Relaxed structures: RbAlH4

In RbAlH4, every Al atom was replaced by Sc or In. Each began in the structure of RbAlH4, and the atoms and the lattice relaxed within its symmetry.

RbAlH4 (I-4m2), unstable to distortion according to a learned potential, relaxed in PBEsol (Quantum ESPRESSO):
{"group": "I-4m2", "cell": {"a": 6.892, "c": 4.16}, "sites": [["Al", "2b", 0, 0, 0.5], ["H", "8i", 0, 0.1972, 0.72], ["Rb", "2c", 0, 0.5, 0.25]]}

RbInH4 (I-4m2), unstable to distortion according to a learned potential, relaxed in PBEsol (Quantum ESPRESSO):
{"group": "I-4m2", "cell": {"a": 7.091, "c": 4.346}, "sites": [["H", "8i", 0, 0.2072, 0.7271], ["In", "2b", 0, 0, 0.5], ["Rb", "2c", 0, 0.5, 0.25]]}

RbScH4 (I-4m2), held on the lattice of RbAlH4, relaxed in PBEsol (Quantum ESPRESSO):
{"group": "I-4m2", "cell": {"a": 6.893, "c": 4.16}, "sites": [["H", "8i", 0, 0.2224, 0.761], ["Rb", "2c", 0, 0.5, 0.25], ["Sc", "2b", 0, 0, 0.5]]}
